Relaxed surfaces of SnMg30Te32 (P-43m)

Miller indices refer to the conventional cell with roughly a = 12.8 Å. A slab's termination, or an adsorbate's site, needn't be the most stable one. Unless it was free, the lattice is the bulk crystal's, which may come from another functional.

A (110) slab (60 Mg, 2 Sn and 64 Te atoms), relaxed in r2SCAN+rVV10 with the first 63 atoms held:
126
Lattice="12.853 0 0 0 18.1768 0 0 0 30.3962" pbc="T T F"
Mg 6.502 9.088 11.574
Mg 12.773 9.088 11.602
Te 4.812 2.25 11.714
Te 11.24 2.287 11.728
Mg 0 4.544 11.704
Mg 6.426 4.544 11.704
Te 4.812 6.838 11.694
Te 11.24 6.801 11.681
Te 4.812 11.339 11.694
Te 11.24 11.376 11.681
Mg 0 13.633 11.704
Mg 6.426 13.633 11.704
Te 4.812 15.926 11.714
Te 11.24 15.89 11.728
Mg 6.502 0 11.835
Mg 12.773 0 11.806
Mg 9.568 6.822 13.868
Mg 9.568 11.355 13.868
Te 1.629 0 13.965
Mg 9.547 2.154 13.988
Te 1.613 4.521 13.961
Te 8.041 4.534 13.998
Mg 3.285 6.708 13.982
Te 1.615 9.088 13.965
Te 8.006 9.088 13.968
Mg 3.285 11.468 13.982
Te 8.041 13.643 13.998
Te 1.613 13.656 13.961
Mg 9.547 16.023 13.988
Te 7.912 0 14.148
Mg 3.306 2.26 14.095
Mg 3.306 15.917 14.095
Mg 0 0 16.248
Te 4.941 2.101 16.248
Te 11.224 2.284 16.248
Mg 0.08 4.442 16.248
Mg 6.351 4.414 16.248
Te 4.847 6.808 16.248
Te 11.238 6.805 16.248
Sn 0 9.088 16.248
Mg 6.426 9.088 16.248
Te 4.847 11.369 16.248
Te 11.238 11.372 16.248
Mg 0.08 13.735 16.248
Mg 6.351 13.763 16.248
Te 11.224 15.893 16.248
Te 4.941 16.076 16.248
Te 7.912 0 18.349
Mg 3.306 2.26 18.402
Mg 3.306 15.917 18.402
Te 1.629 0 18.532
Mg 9.547 2.154 18.508
Te 1.613 4.521 18.536
Te 8.041 4.534 18.499
Mg 3.285 6.708 18.515
Te 1.615 9.088 18.532
Te 8.006 9.088 18.529
Mg 3.285 11.468 18.515
Te 8.041 13.643 18.499
Te 1.613 13.656 18.536
Mg 9.547 16.023 18.508
Mg 9.568 6.822 18.628
Mg 9.568 11.355 18.628
Sn 0.341 0 6.837
Te 11.227 2.169 7.022
Te 4.608 2.282 6.988
Te 11.119 6.8 6.98
Te 11.119 11.377 6.98
Te 4.608 15.895 6.988
Te 11.227 16.008 7.022
Te 5.373 7.075 7.397
Te 5.373 11.101 7.397
Mg 5.927 0 7.679
Mg 6.036 4.465 7.74
Mg 12.435 4.521 7.675
Mg 12.406 9.088 7.659
Mg 6.036 13.711 7.74
Mg 12.435 13.656 7.675
Te 7.805 9.088 9.156
Mg 3.378 6.848 9.293
Mg 9.567 6.836 9.265
Mg 3.378 11.329 9.293
Mg 9.567 11.341 9.265
Mg 3.23 2.246 9.403
Mg 9.763 2.157 9.367
Te 1.681 4.599 9.446
Te 1.671 9.088 9.435
Te 1.681 13.577 9.446
Mg 3.23 15.931 9.403
Mg 9.763 16.02 9.367
Te 1.551 0 9.524
Te 8.014 0 9.455
Te 8.144 4.46 9.502
Te 8.144 13.717 9.502
Mg 6.562 0 20.749
Te 4.856 2.261 20.746
Te 11.255 2.259 20.747
Te 4.856 15.916 20.746
Te 11.255 15.918 20.747
Te 4.861 6.818 20.781
Te 11.285 6.785 20.791
Te 4.861 11.359 20.781
Te 11.285 11.392 20.791
Mg 0.057 0 20.856
Mg 0.052 4.477 20.892
Mg 6.488 4.501 20.858
Mg 6.475 9.088 20.921
Mg 0.052 13.7 20.892
Mg 6.488 13.676 20.858
Mg 12.798 9.088 20.953
Mg 2.805 2.239 22.543
Mg 2.805 15.938 22.543
Mg 9.196 2.233 22.552
Mg 2.784 6.76 22.57
Mg 9.206 6.784 22.604
Mg 2.784 11.417 22.57
Mg 9.206 11.393 22.604
Mg 9.196 15.944 22.552
Te 7.837 0 23.243
Te 7.885 4.524 23.249
Te 1.518 9.088 23.188
Te 7.885 13.652 23.249
Te 1.453 0 23.254
Te 1.468 4.511 23.263
Te 7.927 9.088 23.261
Te 1.468 13.666 23.263

A (100) slab (60 Mg, 2 Sn and 64 Te atoms), relaxed in r2SCAN+rVV10 with the first 48 atoms held:
126
Lattice="12.853 0 0 0 25.7059 0 0 0 27.173" pbc="T T F"
Te 1.615 1.615 11.972
Te 8.006 1.613 11.974
Te 4.812 4.812 11.957
Te 11.24 4.847 11.974
Te 1.613 8.006 11.974
Te 8.041 8.041 11.957
Te 4.847 11.24 11.974
Te 11.238 11.238 11.972
Te 1.615 14.468 11.972
Te 8.006 14.465 11.974
Te 4.812 17.665 11.957
Te 11.24 17.7 11.974
Te 1.613 20.859 11.974
Te 8.041 20.894 11.957
Te 4.847 24.093 11.974
Te 11.238 24.091 11.972
Mg 9.568 3.285 13.506
Mg 3.285 9.568 13.506
Mg 9.568 16.138 13.506
Mg 3.285 22.42 13.506
Sn 0 0 13.586
Mg 6.426 0 13.586
Mg 0 6.426 13.586
Mg 6.426 6.426 13.586
Sn 0 12.853 13.586
Mg 6.426 12.853 13.586
Mg 0 19.279 13.586
Mg 6.426 19.279 13.586
Mg 3.285 3.285 13.667
Mg 9.568 9.568 13.667
Mg 3.285 16.138 13.667
Mg 9.568 22.42 13.667
Te 4.847 1.613 15.199
Te 11.238 1.615 15.201
Te 1.613 4.847 15.199
Te 8.041 4.812 15.216
Te 4.812 8.041 15.216
Te 11.24 8.006 15.199
Te 1.615 11.238 15.201
Te 8.006 11.24 15.199
Te 4.847 14.465 15.199
Te 11.238 14.468 15.201
Te 1.613 17.7 15.199
Te 8.041 17.665 15.216
Te 4.812 20.894 15.216
Te 11.24 20.859 15.199
Te 1.615 24.091 15.201
Te 8.006 24.093 15.199
Mg 8.465 15.201 8.329
Mg 10.911 4.051 8.379
Te 8.342 4.902 8.546
Te 1.085 4.863 8.615
Te 10.665 8.72 8.576
Te 8.574 10.662 8.618
Te 5.848 13.818 8.62
Te 11.012 14.268 8.587
Te 4.876 20.779 8.601
Te 8.132 24.196 8.625
Te 11.733 1.49 8.691
Te 4.718 1.744 8.719
Mg 1.864 2.169 8.693
Te 1.624 17.383 8.697
Te 7.712 17.76 8.679
Te 11.121 20.9 8.701
Te 4.833 7.87 8.75
Te 1.641 11.511 8.764
Te 1.575 24.259 8.758
Mg 12.778 19.12 9.759
Mg 3.204 22.415 9.804
Mg 3.237 9.699 9.857
Mg 6.459 0.042 9.962
Mg 6.727 22.253 9.997
Mg 12.737 9.882 10.134
Mg 3.485 13.132 10.137
Mg 3.364 18.992 10.074
Mg 6.542 3.504 10.193
Mg 3.123 6.273 10.219
Mg 9.638 6.667 10.231
Mg 6.541 9.529 10.188
Mg 12.714 15.782 10.18
Mg 9.449 19.223 10.203
Mg 12.66 22.59 10.19
Mg 9.838 25.695 10.207
Mg 9.571 12.709 10.315
Mg 6.273 16.016 10.283
Mg 3.18 0.018 10.433
Mg 12.832 3.229 10.619
Mg 0.021 16.082 16.554
Mg 9.673 12.871 16.74
Mg 6.579 3.163 16.89
Mg 3.215 19.52 16.942
Mg 3.282 25.561 16.858
Mg 9.368 0.279 17.036
Mg 0.139 2.929 16.993
Mg 3.404 6.37 16.97
Mg 0.193 9.738 16.983
Mg 3.015 12.842 16.966
Mg 6.311 16.356 16.98
Mg 9.73 19.126 16.954
Mg 6.312 22.382 16.985
Mg 0.116 22.735 17.039
Mg 9.489 6.139 17.099
Mg 6.126 9.4 17.176
Mg 6.394 12.895 17.211
Mg 9.616 22.552 17.316
Mg 0.075 6.267 17.414
Mg 9.649 9.562 17.369
Te 11.278 11.406 18.414
Te 8.02 20.723 18.423
Te 11.212 24.364 18.409
Te 11.228 4.53 18.476
Te 5.141 4.907 18.494
Te 1.732 8.048 18.472
Te 4.721 11.343 18.548
Te 1.12 14.343 18.482
Te 8.135 14.597 18.454
Mg 10.989 15.022 18.48
Te 7.005 0.965 18.553
Te 1.841 1.415 18.586
Te 7.977 7.926 18.572
Te 11.768 17.716 18.558
Te 4.511 17.755 18.627
Te 2.188 21.573 18.597
Te 4.279 23.515 18.555
Mg 4.388 2.348 18.844
Mg 1.941 16.904 18.794

A (110) slab (60 Mg, 2 Sn and 64 Te atoms), relaxed in r2SCAN+rVV10 with the first 63 atoms held:
126
Lattice="12.853 0 0 0 18.1768 0 0 0 30.4632" pbc="T T F"
Sn 0 0 11.835
Mg 6.426 0 11.835
Te 4.847 2.28 11.835
Te 11.238 2.284 11.835
Mg 0.08 4.646 11.835
Mg 6.351 4.675 11.835
Te 11.224 6.805 11.835
Te 4.941 6.988 11.835
Mg 0 9.088 11.835
Te 4.941 11.189 11.835
Te 11.224 11.372 11.835
Mg 0.08 13.531 11.835
Mg 6.351 13.502 11.835
Te 4.847 15.896 11.835
Te 11.238 15.893 11.835
Te 7.912 9.088 13.935
Mg 3.306 6.828 13.988
Mg 3.306 11.348 13.988
Te 1.615 0 14.119
Te 8.006 0 14.115
Mg 3.285 2.38 14.101
Te 1.613 4.568 14.122
Te 8.041 4.554 14.085
Mg 9.547 6.935 14.095
Te 1.629 9.088 14.118
Mg 9.547 11.242 14.095
Te 1.613 13.609 14.122
Te 8.041 13.622 14.085
Mg 3.285 15.797 14.101
Mg 9.568 2.266 14.215
Mg 9.568 15.911 14.215
Mg 6.502 9.088 16.248
Mg 12.773 9.088 16.277
Te 4.812 2.25 16.389
Te 11.24 2.287 16.403
Mg 0 4.544 16.379
Mg 6.426 4.544 16.379
Te 4.812 6.838 16.369
Te 11.24 6.801 16.355
Te 4.812 11.339 16.369
Te 11.24 11.376 16.355
Mg 0 13.633 16.379
Mg 6.426 13.633 16.379
Te 4.812 15.926 16.389
Te 11.24 15.89 16.403
Mg 6.502 0 16.51
Mg 12.773 0 16.481
Mg 9.568 6.822 18.543
Mg 9.568 11.355 18.543
Te 1.629 0 18.64
Te 1.613 4.521 18.636
Te 1.615 9.088 18.639
Te 8.006 9.088 18.643
Te 1.613 13.656 18.636
Mg 9.547 2.154 18.663
Te 8.041 4.534 18.673
Mg 3.285 6.708 18.657
Mg 3.285 11.468 18.657
Te 8.041 13.643 18.673
Mg 9.547 16.023 18.663
Te 7.912 0 18.823
Mg 3.306 2.26 18.77
Mg 3.306 15.917 18.77
Te 4.672 2.28 7.146
Te 11.157 2.301 7.064
Te 11.098 6.832 7.051
Te 11.098 11.345 7.051
Te 4.672 15.897 7.146
Te 11.157 15.875 7.064
Te 4.711 6.863 7.167
Te 4.711 11.314 7.167
Mg 12.377 0 7.71
Mg 5.976 0 7.809
Mg 6.001 4.598 7.837
Mg 12.436 4.618 7.759
Mg 12.43 9.088 7.773
Mg 6.001 13.579 7.837
Mg 12.436 13.559 7.759
Mg 6.103 9.088 8.003
Mg 9.636 2.293 9.352
Mg 9.652 6.937 9.431
Mg 9.652 11.239 9.431
Mg 9.636 15.884 9.352
Mg 3.307 2.39 9.523
Mg 3.307 15.786 9.523
Te 1.651 0 9.567
Te 8.082 0 9.579
Te 1.639 4.581 9.565
Te 8.099 4.558 9.62
Mg 3.358 6.862 9.595
Te 1.627 9.088 9.587
Mg 3.358 11.315 9.595
Te 1.639 13.596 9.565
Te 8.099 13.619 9.62
Te 8.054 9.088 9.847
Te 4.944 2.084 20.946
Te 11.226 2.266 20.893
Te 11.246 6.745 20.88
Te 4.883 6.799 20.921
Sn 12.794 9.088 20.887
Te 4.883 11.378 20.921
Te 11.246 11.432 20.88
Te 11.226 15.911 20.893
Te 4.944 16.093 20.946
Mg 0.039 0 21.007
Mg 0.13 4.393 21.005
Mg 6.409 4.384 21.009
Mg 6.477 9.088 21.003
Mg 0.13 13.784 21.005
Mg 6.409 13.793 21.009
Mg 2.789 6.667 22.632
Mg 2.789 11.51 22.632
Mg 2.872 2.219 22.66
Mg 9.122 6.785 22.741
Mg 9.122 11.392 22.741
Mg 2.872 15.958 22.66
Mg 9.229 2.098 22.835
Mg 9.229 16.079 22.835
Te 1.423 9.088 23.226
Te 7.929 4.483 23.332
Te 7.929 13.694 23.332
Te 1.446 0 23.369
Te 1.446 4.492 23.414
Te 7.887 9.088 23.396
Te 1.446 13.685 23.414
Te 8.397 0 24.205

A (221) slab (90 Mg, 3 Sn and 96 Te atoms), relaxed in r2SCAN+rVV10 with the first 65 atoms held:
189
Lattice="18.1768 0 0 9.0884 27.2652 0 0 0 26.798" pbc="T T F"
Mg 9.088 13.66 11.069
Te 4.568 8.342 11.444
Te 13.609 8.342 11.444
Te 18.177 8.343 11.448
Te 9.088 8.356 11.453
Te 9.088 21.968 11.47
Te 13.656 21.964 11.473
Te 18.177 21.981 11.475
Te 22.698 21.964 11.473
Mg 15.917 23.605 11.911
Mg 20.437 23.605 11.911
Mg 15.797 9.912 12.022
Mg 20.557 9.912 12.022
Mg 11.468 23.548 12.011
Mg 24.885 23.548 12.011
Mg 6.828 9.893 12.135
Mg 11.348 9.893 12.135
Te 2.284 4.536 12.525
Te 6.805 4.523 12.52
Te 11.372 4.523 12.52
Te 15.893 4.536 12.525
Te 6.801 18.163 12.548
Te 11.376 18.163 12.548
Te 15.89 18.179 12.504
Te 20.464 18.179 12.504
Mg 18.177 19.65 12.94
Mg 4.646 6.135 13.09
Mg 9.088 6.059 13.063
Mg 13.531 6.135 13.09
Sn 18.177 6.059 13.063
Mg 9.088 19.582 13.133
Mg 13.633 19.692 13.063
Mg 22.721 19.692 13.063
Te 9.088 0.7 13.397
Te 18.177 0.729 13.598
Te 4.554 0.772 13.581
Te 13.622 0.772 13.581
Te 13.622 14.39 13.622
Te 18.177 14.367 13.582
Te 22.731 14.39 13.622
Te 9.088 14.218 13.72
Mg 15.911 15.873 14.009
Mg 20.443 15.873 14.009
Mg 6.935 2.189 14.092
Mg 11.242 2.189 14.092
Mg 6.935 15.814 14.115
Mg 11.242 15.814 14.115
Mg 2.266 2.168 14.212
Mg 15.911 2.168 14.212
Te 15.896 10.629 14.679
Te 20.457 10.629 14.679
Te 6.988 10.717 14.71
Te 11.189 10.717 14.71
Te 11.339 24.225 14.677
Te 15.926 24.232 14.658
Te 20.427 24.232 14.658
Te 25.015 24.225 14.677
Mg 18.177 25.865 15.107
Mg 4.675 12.047 15.18
Mg 13.502 12.047 15.18
Mg 18.177 12.118 15.205
Mg 13.633 25.75 15.205
Mg 22.721 25.75 15.205
Mg 9.088 25.778 15.354
Te 18.177 20.461 15.733
Te 4.614 9.821 7.048
Te 13.562 9.821 7.048
Te 9.088 9.967 7.027
Te 13.665 23.446 7.013
Te 22.689 23.446 7.013
Te 18.177 23.454 7.025
Te 18.177 9.876 7.141
Te 9.088 23.283 7.177
Te 6.932 6.119 7.971
Te 11.245 6.119 7.971
Te 2.321 6.089 8.132
Te 15.856 6.089 8.132
Mg 15.837 10.783 8.118
Mg 20.517 10.783 8.118
Mg 6.834 10.883 8.154
Mg 11.343 10.883 8.154
Te 6.814 19.608 8.198
Te 11.363 19.608 8.198
Te 15.879 19.704 8.241
Te 20.475 19.704 8.241
Mg 11.459 24.373 8.158
Mg 15.94 24.441 8.183
Mg 20.413 24.441 8.183
Mg 24.894 24.373 8.158
Mg 18.177 7.444 8.452
Te 9.088 3.321 8.576
Mg 4.575 7.522 8.623
Mg 13.602 7.522 8.623
Mg 9.088 7.7 8.633
Mg 18.177 21.19 8.635
Mg 13.674 21.23 8.692
Mg 22.68 21.23 8.692
Sn 9.088 21.001 8.78
Te 18.177 2.22 9.071
Te 13.623 15.911 9.102
Te 18.177 15.91 9.14
Te 22.731 15.911 9.102
Te 4.526 2.349 9.405
Te 13.651 2.349 9.405
Te 9.088 15.776 9.391
Mg 2.199 3.765 9.476
Mg 15.978 3.765 9.476
Mg 6.674 3.983 9.711
Mg 11.502 3.983 9.711
Mg 15.9 17.37 9.678
Mg 20.453 17.37 9.678
Mg 6.831 17.256 9.814
Mg 11.346 17.256 9.814
Te 15.895 12.184 10.507
Te 20.459 12.184 10.507
Te 11.363 25.837 10.476
Te 24.99 25.837 10.476
Te 16.113 25.919 10.479
Te 20.241 25.919 10.479
Te 6.787 12.171 10.599
Te 11.39 12.171 10.599
Mg 18.177 13.787 10.738
Mg 13.775 27.254 10.735
Mg 22.578 27.254 10.735
Mg 18.177 0.147 10.755
Mg 13.628 13.824 10.772
Mg 22.726 13.824 10.772
Te 9.088 7.001 15.716
Te 13.532 20.518 15.75
Te 22.822 20.518 15.75
Te 4.56 6.966 15.766
Te 13.617 6.966 15.766
Te 9.088 20.451 15.774
Te 18.177 6.938 15.9
Mg 7.412 13.269 16.234
Mg 10.765 13.269 16.234
Mg 15.856 21.95 16.301
Mg 20.498 21.95 16.301
Mg 6.832 8.512 16.402
Mg 11.345 8.512 16.402
Mg 15.858 8.476 16.418
Mg 20.496 8.476 16.418
Mg 13.44 17.938 16.497
Mg 22.913 17.938 16.497
Mg 4.534 4.448 16.622
Mg 13.643 4.448 16.622
Mg 9.088 17.898 16.647
Mg 11.266 22.068 16.557
Mg 25.088 22.068 16.557
Mg 9.088 4.526 16.658
Mg 18.177 4.391 16.765
Te 15.959 16.783 16.77
Te 20.395 16.783 16.77
Te 6.83 3.051 16.939
Te 11.346 3.051 16.939
Te 6.876 16.291 16.893
Te 11.301 16.291 16.893
Te 2.288 2.958 17.017
Te 15.889 2.958 17.017
Mg 6.773 0.4 17.504
Mg 11.403 0.4 17.504
Mg 15.738 14.173 17.492
Mg 20.615 14.173 17.492
Mg 2.147 0.292 17.801
Mg 16.03 0.292 17.801
Sn 18.177 18.53 17.847
Te 4.821 12.936 17.854
Te 13.356 12.936 17.854
Te 18.177 12.943 17.965
Te 13.636 26.303 18.039
Te 22.718 26.303 18.039
Te 18.177 26.389 18.003
Te 9.088 26.05 18.151
Te 9.088 13.061 18.354
Mg 18.177 23.691 18.718
Mg 18.177 10.327 18.848
Mg 4.608 10.376 18.801
Mg 9.088 10.401 18.756
Mg 13.568 10.376 18.801
Mg 13.563 23.541 18.915
Mg 22.79 23.541 18.915
Te 6.837 8.877 19.124
Te 11.339 8.877 19.124
Te 15.874 8.952 19.14
Te 20.48 8.952 19.14
Te 15.948 22.27 19.067
Te 20.406 22.27 19.067
Te 11.15 22.648 19.167
Te 25.204 22.648 19.167
